Relaxed point defects in Mg2AgGaSe4 (Pmn21)

Each is one defect in a periodic cell, named by the atoms that it adds and removes. Nearby atoms may have rearranged, and its site needn't be the most stable one. Unless it was free, the lattice is the bulk crystal's, which may come from another functional.

Se in place of one Ag atom (Ag5Ga6Mg12Se25, charge +2, atomic moments summing to 0.7 μB), relaxed in r2SCAN:
48
Lattice="0 7.1126 -6.8223 8.461 0 -6.8223 -8.461 -7.1126 -6.8223" pbc="T T T"
Se -0.014 -1.347 -18.065
Se 2.333 2.32 -17.863
Se -0.54 0.891 -16.909
Se 4.283 1.31 -14.628
Se 2.028 -2.327 -14.462
Se 0.062 -6.023 -14.393
Se -2.015 -2.334 -14.448
Se 0.03 1.049 -14.361
Se 6.476 4.789 -14.448
Mg -2.081 -4.811 -13.793
Ga 0.009 -1.352 -13.652
Mg 2.223 2.409 -13.668
Ag -4.262 -1.092 -13.618
Mg -2.134 2.373 -13.612
Se 0.047 -1.35 -11.261
Se -2.361 -4.772 -11.107
Se 2.235 2.319 -11.103
Se -2.21 2.353 -11.053
Se 6.205 2.373 -11.067
Se -4.175 -1.064 -10.98
Se 4.273 -1.064 -10.986
Se 4.192 6.065 -10.995
Ga 4.227 1.232 -10.271
Ga -4.386 -5.908 -10.208
Mg -6.247 -2.306 -10.183
Mg -2.068 -2.252 -10.191
Mg 2.188 -2.326 -10.233
Ag 0.01 1.112 -10.238
Ga -4.154 1.215 -10.196
Mg 2.111 4.749 -10.242
Mg 6.244 4.774 -10.189
Se 4.214 1.348 -7.858
Se -4.222 -5.767 -7.828
Se -1.941 -2.354 -7.654
Se 2.008 -2.308 -7.672
Se 2.004 4.782 -7.651
Se 0.021 1.053 -7.589
Ga 0.015 5.9 -6.954
Mg -6.314 -4.76 -6.791
Ag -4.166 -1.151 -6.797
Ga 0.028 -1.233 -6.816
Ag 4.231 -1.096 -6.831
Mg -2.054 2.333 -6.812
Mg 2.097 2.33 -6.846
Se 0.019 -1.316 -4.412
Se 2.2 2.399 -4.262
Mg -2.095 -2.308 -3.388
Ag -0.045 1.146 -3.422

Se in place of one Mg atom (Ag6Ga6Mg11Se25, charge +2), relaxed in r2SCAN:
48
Lattice="0 7.1126 -6.8223 8.461 0 -6.8223 -8.461 -7.1126 -6.8223" pbc="T T T"
Se 0.028 -1.338 -18.046
Ag -0.046 1.105 -17.014
Se 4.181 1.348 -14.679
Se -1.983 -2.35 -14.495
Se 6.484 4.789 -14.465
Se 0.009 -6.099 -14.44
Se 2.038 -2.246 -14.426
Se -0.001 1.029 -14.392
Mg -2.139 -4.747 -13.609
Ag -4.217 -1.182 -13.601
Ga -0.078 -1.236 -13.586
Mg 2.081 2.338 -13.595
Mg -2.068 2.368 -13.602
Se -0.019 -1.356 -11.211
Se -2.244 2.345 -11.06
Se 6.207 2.344 -11.089
Se -2.254 -4.777 -11.037
Se 2.207 -4.8 -11.021
Se -4.226 -1.088 -10.962
Se 4.248 -1.064 -10.975
Se 2.23 2.293 -11.039
Se 4.23 6.025 -10.969
Ga -4.277 -5.894 -10.368
Mg -6.321 -2.374 -10.266
Mg 6.345 4.766 -10.26
Mg -2.129 -2.345 -10.186
Mg 2.137 -2.244 -10.207
Ag -0.029 1.113 -10.19
Ga -4.165 1.193 -10.246
Ga 4.236 1.24 -10.242
Mg 2.129 4.733 -10.247
Se -4.244 -5.841 -7.848
Se 4.26 1.305 -7.828
Se 1.98 -2.361 -7.652
Se 2.033 4.754 -7.665
Se -1.975 -2.345 -7.631
Se 0.004 1.051 -7.552
Mg 2.122 2.301 -6.856
Se -6.354 -4.78 -6.83
Ga 0.016 -1.237 -6.812
Ag 4.206 -1.158 -6.805
Ag -4.145 -1.064 -6.795
Mg -2.105 2.327 -6.842
Ga 0.048 5.742 -6.797
Se 0.015 -1.365 -4.405
Se 2.2 2.314 -4.258
Ag -0.064 1.105 -3.458
Mg -2.119 -2.324 -3.397

Se in place of one Mg atom (Ag6Ga6Mg11Se25, charge -2), loosely relaxed in r2SCAN:
48
Lattice="0 7.1126 -6.8223 8.461 0 -6.8223 -8.461 -7.1126 -6.8223" pbc="T T T"
Se 0.059 -1.364 -17.988
Ag 0.173 1.22 -17.031
Se 4.214 1.285 -14.584
Se 0.68 -4.536 -14.388
Se -2.132 -2.054 -14.414
Se 2.01 -2.104 -14.361
Se 0.007 1.203 -14.351
Mg -1.815 -4.55 -13.726
Ga -0.026 -1.116 -13.649
Mg -2.176 2.335 -13.65
Mg 2.14 2.365 -13.585
Ag -4.33 -0.716 -13.538
Se 2.355 -4.841 -11.229
Se 0.022 -1.303 -11.213
Se -2.104 -4.777 -11.148
Se -2.234 2.297 -11.049
Se 2.314 2.324 -10.997
Se 6.256 2.336 -11.005
Se 4.301 6.047 -10.966
Se -4.251 -1.106 -10.896
Se 4.305 -1.096 -10.832
Mg 2.14 -2.485 -10.351
Mg -2.11 -2.363 -10.269
Ga -4.073 -5.85 -10.205
Ga -4.278 1.233 -10.199
Ag -0.002 1.159 -10.173
Mg 2.211 4.789 -10.177
Mg -6.339 -2.448 -10.06
Ga 4.291 1.222 -10.129
Mg 6.393 4.786 -10.146
Se 7.844 0.458 -7.959
Se -4.32 -5.497 -7.898
Se 2.067 -2.354 -7.731
Se -1.953 -2.323 -7.673
Se 4.322 1.4 -7.745
Se -2.019 4.493 -7.573
Se 2.069 4.792 -7.606
Se 0.083 1.015 -7.509
Ga 0.075 -1.331 -6.876
Ag 4.299 -1.117 -6.82
Mg 2.183 2.356 -6.833
Ga -0.021 5.646 -6.751
Mg -2.095 2.122 -6.734
Ag -4.13 -1.114 -6.646
Se 0.062 -1.489 -4.466
Se 2.381 2.322 -4.306
Ag 0.141 1.093 -3.676
Mg -2.058 -2.418 -3.32

Se in place of one Mg atom (Ag6Ga6Mg11Se25, charge +1, atomic moments summing to 0.7 μB), relaxed in r2SCAN:
48
Lattice="0 7.1126 -6.8223 8.461 0 -6.8223 -8.461 -7.1126 -6.8223" pbc="T T T"
Se 0.019 -1.334 -18.069
Se 2.177 2.338 -17.733
Ag -0.095 1.078 -16.962
Se 4.2 1.321 -14.637
Se -0.062 -6.146 -14.458
Se -1.947 -2.318 -14.503
Se 6.465 4.732 -14.478
Se 2.023 -2.29 -14.437
Se 0.003 1.082 -14.347
Mg -2.121 -4.706 -13.634
Ga 0.023 -1.225 -13.638
Ag -4.183 -1.139 -13.639
Mg -2.08 2.389 -13.614
Mg 2.101 2.358 -13.609
Se -0.02 -1.326 -11.234
Se -2.232 -4.751 -11.076
Se -2.29 2.346 -11.064
Se 6.215 2.363 -11.076
Se -4.249 -1.076 -10.982
Se 4.259 -1.04 -10.961
Se 2.231 2.315 -11.041
Se 4.233 6.043 -11.002
Ga -4.243 -5.871 -10.357
Mg 6.343 4.797 -10.253
Mg -6.343 -2.348 -10.195
Mg -2.133 -2.317 -10.214
Mg 2.125 -2.222 -10.237
Ag -0.061 1.137 -10.208
Ga -4.22 1.196 -10.213
Ga 4.236 1.262 -10.237
Mg 2.142 4.758 -10.248
Se -4.14 -5.82 -7.918
Se 4.26 1.337 -7.825
Se 1.991 -2.339 -7.67
Se 2.028 4.778 -7.671
Se -1.978 -2.315 -7.645
Se 0.026 1.059 -7.556
Ga 0.022 -1.239 -6.826
Ag -4.228 -1.129 -6.795
Ag 4.229 -1.137 -6.832
Mg -2.097 2.294 -6.826
Mg 2.127 2.339 -6.843
Ga 0.008 5.743 -6.824
Se -6.376 -5.305 -6.61
Se 0.012 -1.37 -4.413
Se 2.228 2.343 -4.261
Ag -0.029 1.121 -3.504
Mg -2.126 -2.338 -3.404

Se in place of one Mg atom (Ag6Ga6Mg11Se25, charge -1, atomic moments summing to 0.7 μB), loosely relaxed in r2SCAN:
48
Lattice="0 7.1126 -6.8223 8.461 0 -6.8223 -8.461 -7.1126 -6.8223" pbc="T T T"
Se 0.045 -1.335 -18.058
Ag 0.109 1.184 -17.016
Se 4.23 1.248 -14.603
Se -2.042 -2.176 -14.495
Se 1.993 -2.225 -14.443
Se 0.017 1.147 -14.357
Se 0.843 -4.65 -13.799
Ga -0.005 -1.159 -13.664
Mg -2.171 2.299 -13.68
Mg -1.923 -4.599 -13.631
Ag -4.201 -0.799 -13.625
Mg 2.148 2.349 -13.623
Se 0.029 -1.326 -11.239
Se -2.155 -4.772 -11.086
Se -2.221 2.3 -11.079
Se 2.323 -4.778 -11.045
Se -4.202 -1.076 -10.964
Se 2.294 2.325 -11.032
Se 6.25 2.357 -11.048
Se 4.261 6.071 -10.98
Se 4.278 -1.065 -10.887
Mg 2.146 -2.385 -10.25
Ga -4.132 -5.848 -10.183
Mg -6.297 -2.359 -10.2
Mg -2.093 -2.347 -10.238
Ag 0.004 1.128 -10.194
Ga -4.225 1.234 -10.213
Ga 4.278 1.249 -10.171
Mg 2.188 4.774 -10.211
Mg 6.359 4.811 -10.243
Se -4.346 -5.542 -7.87
Se 7.958 0.614 -7.88
Se 4.305 1.395 -7.777
Se -1.941 -2.348 -7.658
Se 2.059 -2.335 -7.663
Se -2.009 4.578 -7.638
Se 2.088 4.784 -7.633
Se 0.066 1.023 -7.534
Ga 0.056 -1.302 -6.84
Ag 4.298 -1.095 -6.819
Mg -2.095 2.18 -6.785
Mg 2.163 2.339 -6.828
Ga 0.009 5.631 -6.811
Ag -4.174 -1.191 -6.716
Se 0.037 -1.426 -4.43
Se 2.324 2.348 -4.278
Ag 0.103 1.128 -3.616
Mg -2.098 -2.407 -3.398

Se in place of one Ga atom (Ag6Ga5Mg12Se25, charge +1), relaxed in r2SCAN:
48
Lattice="0 7.1126 -6.8223 8.461 0 -6.8223 -8.461 -7.1126 -6.8223" pbc="T T T"
Se 0.006 -1.336 -18.054
Ag -0.039 1.151 -17.111
Se 4.232 1.352 -14.647
Se -2.159 -2.382 -14.473
Se 2.188 -2.366 -14.498
Se 0.015 1.202 -14.482
Se 6.469 4.774 -14.469
Se 0.016 -6.055 -14.387
Mg -2.122 -4.861 -13.659
Se 0.026 -1.29 -13.666
Ag -4.353 -1.102 -13.601
Mg -2.139 2.331 -13.611
Mg 2.151 2.387 -13.621
Se -2.264 -4.767 -11.098
Se 2.244 -4.785 -11.065
Se 0.029 -1.297 -11.126
Se 2.23 2.323 -11.062
Se 6.21 2.345 -11.071
Se -2.245 2.351 -11.058
Se 4.262 -1.053 -10.985
Se -4.212 -1.046 -10.962
Se 4.224 6.058 -10.984
Ga -4.245 -5.872 -10.258
Mg -6.312 -2.348 -10.302
Ga 4.225 1.249 -10.251
Mg 6.316 4.779 -10.278
Mg -2.16 -2.369 -10.215
Mg 2.213 -2.362 -10.22
Ga -4.227 1.256 -10.229
Mg 2.137 4.769 -10.238
Ag -0.028 1.192 -10.149
Se -4.224 -5.786 -7.845
Se 4.2 1.335 -7.844
Se -1.934 -2.385 -7.657
Se 2.005 -2.318 -7.669
Se 1.958 4.753 -7.666
Se 0.002 1.052 -7.535
Mg -6.334 -4.839 -6.809
Ga 0.024 -1.248 -6.815
Ag -4.08 -1.09 -6.807
Ag 4.236 -1.12 -6.815
Mg -2.097 2.344 -6.818
Mg 2.099 2.33 -6.807
Ga -0.009 5.862 -6.832
Se 0.017 -1.35 -4.416
Se 2.223 2.317 -4.233
Mg -2.107 -2.323 -3.397
Ag -0.047 1.111 -3.396

Ag in place of one Se atom (Ag7Ga6Mg12Se23, charge +1), relaxed in r2SCAN:
48
Lattice="0 7.1126 -6.8223 8.461 0 -6.8223 -8.461 -7.1126 -6.8223" pbc="T T T"
Se 0.057 -1.298 -18.05
Ag 1.83 2.095 -17.708
Ag -0.589 0.939 -16.879
Se 4.238 1.359 -14.697
Se -1.965 -2.325 -14.517
Se 2.046 -2.324 -14.465
Se 6.502 4.78 -14.47
Se 0.062 1.052 -14.374
Se 0.043 -6.036 -14.328
Mg -2.097 -4.761 -13.704
Ga 0.026 -1.278 -13.683
Ag -4.223 -1.145 -13.651
Mg -2.057 2.336 -13.641
Mg 2.166 2.354 -13.622
Se 0.032 -1.443 -11.268
Se -2.349 -4.64 -11.13
Se -2.22 2.314 -11.07
Se 2.239 2.308 -11.059
Se 6.229 2.345 -11.095
Se 4.304 -1.066 -11.003
Se -4.238 -0.991 -11.004
Se 4.262 6.07 -10.984
Ga -4.27 -5.855 -10.264
Ga 4.246 1.248 -10.255
Ga -4.279 1.337 -10.303
Mg 6.359 4.773 -10.269
Mg -6.278 -2.34 -10.228
Mg -2.146 -2.24 -10.188
Mg 2.2 -2.223 -10.21
Ag 0.009 1.02 -10.222
Mg 2.17 4.763 -10.239
Se -4.177 -5.781 -7.844
Se 4.236 1.337 -7.847
Se 2.009 -2.343 -7.671
Se 2.005 4.771 -7.663
Se -1.952 -2.347 -7.64
Se 0.032 1.05 -7.575
Mg -6.296 -4.766 -6.924
Mg -2.078 2.331 -6.85
Ga 0.026 -1.238 -6.817
Ag -4.17 -1.085 -6.834
Ag 4.252 -1.122 -6.815
Mg 2.12 2.334 -6.82
Ga 0.03 5.864 -6.84
Se 0.049 -1.341 -4.411
Se 2.201 2.333 -4.231
Mg -2.065 -2.355 -3.407
Ag -0.042 1.112 -3.362

Ag in place of one Se atom (Ag7Ga6Mg12Se23, charge +3), loosely relaxed in r2SCAN:
48
Lattice="0 7.1126 -6.8223 8.461 0 -6.8223 -8.461 -7.1126 -6.8223" pbc="T T T"
Se 0.06 -1.464 -18.008
Ag -0.589 0.799 -16.994
Se -4.213 1.254 -14.611
Se 4.273 1.437 -14.623
Se -1.934 -2.399 -14.47
Se 0.154 0.928 -14.5
Se 2.093 -2.39 -14.361
Se 6.464 4.751 -14.367
Se -0.069 -6.095 -14.133
Mg -1.919 2.158 -13.806
Mg -2.227 -4.827 -13.709
Ag -4.189 -1.266 -13.707
Ga 0.026 -1.331 -13.632
Mg 2.068 2.359 -13.632
Se -0.092 -1.289 -11.233
Se -2.401 2.53 -11.199
Se -2.357 -4.748 -11.134
Se 2.161 2.332 -11.075
Se -4.133 -1.062 -11.023
Se 4.224 -1.008 -10.953
Se 6.18 2.352 -10.978
Se 4.205 6.02 -10.925
Ga -4.229 -5.924 -10.238
Mg -2.101 -2.423 -10.168
Ag -0.105 1.165 -10.199
Ga 4.168 1.326 -10.207
Mg 2.102 4.754 -10.173
Mg 6.327 4.789 -10.205
Mg -6.239 -2.224 -10.138
Ga -3.659 0.966 -10.012
Mg 2.01 -1.531 -9.923
Mg -6.546 -4.884 -8.131
Se 4.083 1.302 -7.798
Se -1.954 -2.425 -7.603
Se 1.96 -2.319 -7.561
Se 1.994 4.732 -7.592
Se -0.037 1.034 -7.546
Ag -4.054 -0.94 -6.794
Ga 0.019 5.796 -6.768
Ga -0.02 -1.235 -6.711
Ag 4.241 -1.129 -6.738
Mg 2.019 2.326 -6.695
Mg -2.048 2.358 -6.689
Ag -4.323 -3.596 -6.1
Se -0.018 -1.31 -4.321
Se 2.163 2.337 -4.01
Mg -2.136 -2.2 -3.243
Ag -0.227 1.036 -3.124

Ag in place of one Se atom (Ag7Ga6Mg12Se23, charge -1), relaxed in r2SCAN:
48
Lattice="0 7.1126 -6.8223 8.461 0 -6.8223 -8.461 -7.1126 -6.8223" pbc="T T T"
Se 0.006 -1.231 -18.148
Ag -0.008 1.315 -17.117
Se -2.023 -2.389 -14.85
Se 4.174 1.313 -14.673
Se 0.038 0.933 -14.477
Se 6.499 4.753 -14.503
Se 0.036 -5.972 -14.379
Ga 0.135 -1.542 -13.869
Ag -4.087 -1.158 -13.785
Mg -2.069 -4.628 -13.667
Mg -2.013 2.119 -13.555
Mg 2.033 2.177 -13.539
Ag -0.177 -2.002 -11.511
Se 6.158 2.272 -11.206
Se -2.25 -4.506 -11.059
Se 2.267 -4.539 -11.091
Se -4.131 -0.963 -11.102
Se 4.207 6.126 -11.024
Se 4.121 -1.127 -10.872
Se -2.103 2.158 -10.942
Se 2.101 2.167 -10.936
Mg -6.248 -2.314 -10.591
Mg 6.305 4.75 -10.522
Ga -4.183 -5.777 -10.261
Ga 4.203 1.209 -10.252
Ga -4.279 1.308 -10.286
Mg 2.174 4.691 -10.239
Ag -0.176 0.16 -9.984
Mg 1.903 -2.123 -9.916
Mg -2.149 -2.071 -9.765
Se -6.259 -2.374 -8.079
Se -4.215 -5.755 -7.841
Se 4.297 1.334 -7.839
Se 2.022 4.775 -7.656
Se 0.025 0.971 -7.461
Se 1.983 -2.428 -7.385
Se -2.034 -2.437 -7.251
Mg -6.316 -4.616 -6.875
Mg -2.118 2.287 -6.936
Mg 2.146 2.301 -6.897
Ga 0.022 5.92 -6.9
Ag 4.267 -1.126 -6.846
Ag -4.365 -1.124 -6.713
Ga -0.001 -1.301 -6.598
Se 2.25 2.299 -4.339
Se 0.003 -1.324 -4.202
Mg -2.168 -2.447 -3.451
Ag -0.045 1.24 -3.379

Ag in place of one Se atom (Ag7Ga6Mg12Se23, charge -3), loosely relaxed in r2SCAN:
48
Lattice="0 7.1126 -6.8223 8.461 0 -6.8223 -8.461 -7.1126 -6.8223" pbc="T T T"
Se 0.004 -1.296 -18.159
Ag -0.208 1.201 -17.194
Se -2.226 -2.367 -14.856
Se 2.057 -2.282 -14.772
Se 0.013 0.931 -14.567
Se 4.199 1.26 -14.516
Se -0.015 -6.004 -14.394
Ga -0.155 -1.447 -13.723
Mg -2.066 -4.581 -13.626
Ag -4.185 -1.108 -13.606
Mg -1.943 2.254 -13.626
Mg 2.039 2.071 -13.502
Ag 0.007 -2.453 -11.494
Se 1.801 -4.385 -11.164
Se -1.368 2.179 -11.165
Se -2.348 -4.429 -11.051
Se 6.224 2.318 -11.132
Se -4.153 -0.64 -11.024
Se 4.138 6.194 -11.016
Se 2.172 2.092 -10.891
Se 4.268 -1.209 -10.752
Mg 6.244 4.811 -10.519
Mg -6.135 -2.104 -10.437
Ag 0.143 0.036 -10.291
Ga -4.066 1.974 -10.284
Mg 2.101 4.674 -10.32
Ga -4.257 -5.691 -10.21
Ga 4.294 1.167 -10.212
Mg -2.078 -1.772 -9.994
Mg 1.999 -2.098 -9.821
Se -4.25 -5.69 -7.789
Se 4.302 1.326 -7.776
Se -1.964 4.689 -7.668
Se 2 4.784 -7.72
Se 0.051 0.976 -7.549
Se -2.047 -2.336 -7.447
Se 1.973 -2.487 -7.295
Mg -6.414 -4.561 -6.863
Ag 4.27 -1.156 -6.85
Mg -2.115 2.21 -6.854
Mg 2.126 2.322 -6.879
Ga 0.002 5.882 -6.914
Ga -0.028 -1.275 -6.651
Ag -4.41 -1.151 -6.575
Se 2.235 2.488 -4.31
Se -0.025 -1.224 -4.239
Mg -2.049 -2.661 -3.464
Ag 0.046 1.313 -3.378

Ag in place of one Se atom (Ag7Ga6Mg12Se23, charge +2, atomic moments summing to 0.6 μB), loosely relaxed in r2SCAN:
48
Lattice="0 7.1126 -6.8223 8.461 0 -6.8223 -8.461 -7.1126 -6.8223" pbc="T T T"
Se 0.065 -1.477 -18.046
Ag -0.523 0.739 -16.886
Se 4.249 1.513 -14.731
Se -1.96 -2.367 -14.474
Se 2.057 -2.295 -14.49
Se 0.065 0.992 -14.378
Se 6.509 4.721 -14.425
Se -0.054 -6.073 -14.198
Mg -2.2 -4.804 -13.72
Mg -2.009 2.301 -13.722
Ga 0.001 -1.307 -13.637
Ag -4.183 -1.14 -13.646
Mg 2.115 2.281 -13.543
Se -2.868 2.702 -11.348
Se -2.285 -4.849 -11.152
Se 0.025 -1.471 -11.239
Se -4.044 -1.076 -11.019
Se 2.005 2.239 -10.962
Se 4.188 5.976 -10.981
Se 4.26 -0.94 -10.918
Se 6.094 2.388 -10.947
Ga -4.217 -5.962 -10.287
Mg -6.163 -2.184 -10.26
Mg -2.1 -2.494 -10.226
Mg 2.095 4.706 -10.177
Mg 6.326 4.818 -10.208
Ga 4.087 1.349 -10.128
Mg 2.142 -1.852 -9.97
Ag -0.269 0.887 -10.004
Ga -2.946 0.767 -9.876
Mg -6.527 -4.826 -8.168
Se -4.205 -5.813 -7.879
Se 4.089 1.298 -7.724
Se -1.972 -2.333 -7.649
Se 2.032 4.781 -7.597
Se 1.954 -2.379 -7.535
Se -0.028 1.078 -7.393
Ag 4.273 -1.201 -6.811
Ga 0.023 5.817 -6.81
Ga -0.014 -1.242 -6.713
Ag -3.991 -0.75 -6.739
Mg -2.163 2.338 -6.662
Mg 2.044 2.388 -6.676
Ag -4.624 -3.385 -6.109
Se 0.006 -1.303 -4.316
Se 2.186 2.347 -4.035
Mg -2.115 -2.274 -3.322
Ag -0.254 1.081 -3.2

Ag in place of one Mg atom (Ag7Ga6Mg11Se24, charge -1), relaxed in r2SCAN:
48
Lattice="0 7.1126 -6.8223 8.461 0 -6.8223 -8.461 -7.1126 -6.8223" pbc="T T T"
Se -0.002 -1.361 -18.085
Se 2.211 2.309 -17.781
Ag -0.05 1.094 -17.008
Se 4.248 1.349 -14.625
Se -1.961 -2.349 -14.475
Se 1.998 -2.242 -14.515
Se 6.474 4.742 -14.494
Se -0.01 -6.08 -14.415
Se 0 1.099 -14.352
Mg -2.064 -4.802 -13.674
Ga 0.031 -1.226 -13.671
Mg -2.137 2.328 -13.667
Mg 2.115 2.348 -13.658
Ag -4.213 -1.126 -13.628
Se 0.015 -1.341 -11.244
Se -2.246 -4.767 -11.103
Se -2.271 2.34 -11.084
Se 2.232 2.332 -11.071
Se 6.206 2.351 -11.077
Se -4.222 -1.063 -10.964
Se 4.233 -1.059 -10.956
Se 4.239 6.043 -10.989
Mg -2.119 -2.34 -10.252
Ga -4.216 -5.87 -10.224
Mg 2.129 -2.37 -10.241
Mg -6.336 -2.34 -10.234
Ag -0.048 1.125 -10.223
Ga -4.265 1.25 -10.222
Ga 4.221 1.251 -10.248
Mg 2.141 4.775 -10.234
Mg 6.341 4.786 -10.221
Se -4.203 -5.811 -7.855
Se 4.222 1.353 -7.838
Se -1.987 -2.336 -7.667
Se 1.997 -2.322 -7.66
Se 1.982 4.769 -7.667
Se 0.022 1.056 -7.558
Ga -0.012 5.89 -6.861
Ag -6.344 -4.717 -6.769
Ga 0.001 -1.257 -6.841
Ag -4.234 -1.122 -6.793
Ag 4.252 -1.122 -6.82
Mg -2.084 2.327 -6.821
Mg 2.112 2.351 -6.806
Se 0.003 -1.366 -4.431
Se 2.243 2.32 -4.242
Mg -2.132 -2.352 -3.417
Ag -0.039 1.098 -3.393

Ag in place of one Ga atom (Ag7Ga5Mg12Se24, charge -2), relaxed in r2SCAN:
48
Lattice="0 7.1126 -6.8223 8.461 0 -6.8223 -8.461 -7.1126 -6.8223" pbc="T T T"
Se 0.002 -1.351 -18.054
Ag -0.044 1.178 -17.038
Se 4.211 1.383 -14.671
Se -2.145 -2.452 -14.584
Se 2.182 -2.43 -14.577
Se 6.493 4.762 -14.499
Se 0.019 -6.052 -14.356
Se 0.01 1.24 -14.438
Mg -2.133 -4.749 -13.698
Ag 0.013 -1.283 -13.651
Mg -2.052 2.36 -13.677
Mg 2.054 2.359 -13.659
Ag -4.218 -1.198 -13.641
Se 2.262 -4.78 -11.105
Se -2.284 -4.735 -11.112
Se 2.234 2.336 -11.059
Se 6.197 2.313 -11.122
Se -2.244 2.359 -11.079
Se 0.011 -1.358 -11.025
Se -4.198 -1.053 -10.992
Se 4.229 6.064 -10.981
Se 4.215 -1.071 -10.947
Ga -4.236 1.245 -10.268
Ga 4.21 1.235 -10.25
Ga -4.217 -5.852 -10.234
Mg -6.286 -2.35 -10.224
Mg 2.086 -2.358 -10.179
Mg -2.087 -2.315 -10.16
Ag -0.047 1.1 -10.186
Mg 6.312 4.742 -10.224
Mg 2.149 4.769 -10.238
Se -4.181 -5.836 -7.83
Se 4.202 1.288 -7.841
Se 1.958 4.767 -7.671
Se -2.009 -2.277 -7.576
Se 2.052 -2.297 -7.6
Se 0.027 1.08 -7.51
Mg -6.283 -4.741 -6.877
Mg -2.108 2.32 -6.859
Ga 0.027 -1.252 -6.841
Ag -4.275 -1.083 -6.788
Ag 4.293 -1.136 -6.782
Mg 2.129 2.348 -6.818
Ga 0 5.871 -6.807
Se 0.019 -1.345 -4.407
Se 2.234 2.307 -4.257
Mg -2.13 -2.331 -3.437
Ag -0.04 1.124 -3.363

Ag in place of one Ga atom (Ag7Ga5Mg12Se24, charge -1, atomic moments summing to 0.7 μB), relaxed in r2SCAN:
48
Lattice="0 7.1126 -6.8223 8.461 0 -6.8223 -8.461 -7.1126 -6.8223" pbc="T T T"
Se -0.009 -1.337 -18.07
Ag -0.052 1.177 -17.107
Se 4.247 1.35 -14.663
Se -2.164 -2.403 -14.576
Se 2.175 -2.35 -14.556
Se 0.077 1.169 -14.503
Se 6.488 4.764 -14.497
Se -0.006 -6.023 -14.357
Mg -2.166 -4.736 -13.685
Ag -4.246 -1.133 -13.653
Ag -0.007 -1.288 -13.649
Mg -2.036 2.253 -13.649
Mg 2.113 2.335 -13.635
Se 2.267 -4.755 -11.074
Se -2.29 -4.73 -11.101
Se -2.227 2.339 -11.074
Se 2.233 2.328 -11.052
Se 6.202 2.331 -11.105
Se 0.007 -1.374 -11.046
Se 4.227 -1.067 -10.968
Se -4.205 -1.048 -10.995
Se 4.212 6.073 -10.982
Mg -6.308 -2.325 -10.254
Ga -4.227 1.247 -10.259
Ga 4.221 1.236 -10.251
Ga -4.239 -5.851 -10.248
Mg -2.104 -2.319 -10.153
Mg 2.113 -2.325 -10.159
Ag -0.029 1.094 -10.184
Mg 2.14 4.768 -10.232
Mg 6.299 4.765 -10.243
Se -4.227 -5.774 -7.832
Se 4.195 1.29 -7.841
Se 1.959 4.771 -7.665
Se -1.963 -2.384 -7.574
Se 2.047 -2.331 -7.591
Se 0.021 1.044 -7.519
Mg -6.346 -4.715 -6.832
Ga 0.034 -1.272 -6.814
Ag -4.174 -1.123 -6.82
Ag 4.28 -1.142 -6.788
Mg -2.087 2.328 -6.843
Mg 2.112 2.339 -6.818
Ga -0.006 5.884 -6.83
Se 0.014 -1.339 -4.394
Se 2.223 2.331 -4.249
Mg -2.13 -2.337 -3.432
Ag -0.04 1.132 -3.365

Mg in place of one Se atom (Ag6Ga6Mg13Se23, charge +2), loosely relaxed in r2SCAN:
48
Lattice="0 7.1126 -6.8223 8.461 0 -6.8223 -8.461 -7.1126 -6.8223" pbc="T T T"
Se 0.054 -1.285 -18.039
Ag -0.223 1.033 -16.814
Se -4.156 1.168 -14.682
Se 4.25 1.257 -14.627
Se -1.94 -2.385 -14.478
Se 2.079 -2.376 -14.486
Se -0.053 -6.146 -14.388
Se 0.069 1 -14.225
Ga 0.076 -1.369 -13.651
Mg -2.091 -4.813 -13.646
Mg -2.124 2.268 -13.579
Ag -4.176 -1.262 -13.53
Mg 2.24 2.203 -13.476
Se 0.183 -1.62 -11.16
Se 6.407 2.325 -11.156
Se -2.179 -4.697 -11.071
Se -2.465 2.348 -11.043
Se 4.272 5.96 -11.039
Se -6.126 -4.803 -10.91
Se -4.246 -0.862 -10.945
Se 2.289 2.163 -10.901
Se 4.161 -1.094 -10.842
Ga -4.062 -5.985 -10.25
Mg -6.24 -2.222 -10.261
Ga 4.479 1.255 -10.302
Ga -4.711 1.518 -10.256
Mg 1.723 -3.662 -10.222
Mg -2.21 -2.221 -10.186
Ag -0.627 0.788 -10.158
Mg 2.198 4.677 -10.151
Mg 6.406 4.752 -10.25
Mg 2.012 -0.302 -9.502
Mg -6.42 -4.88 -8.083
Se 1.968 -2.475 -7.806
Se 4.231 1.245 -7.84
Se -2.03 -2.413 -7.613
Se 0.179 0.867 -7.613
Se -1.915 4.661 -7.64
Se 2.033 4.711 -7.59
Ag 4.287 -1.255 -6.873
Mg -2.042 2.212 -6.94
Ga -0.012 -1.45 -6.787
Ga 0.034 5.797 -6.814
Ag -4.206 -1.131 -6.657
Mg 2.171 2.32 -6.714
Se 0.062 -1.494 -4.402
Mg -2.133 -2.372 -3.377
Ag 0.037 0.956 -3.405
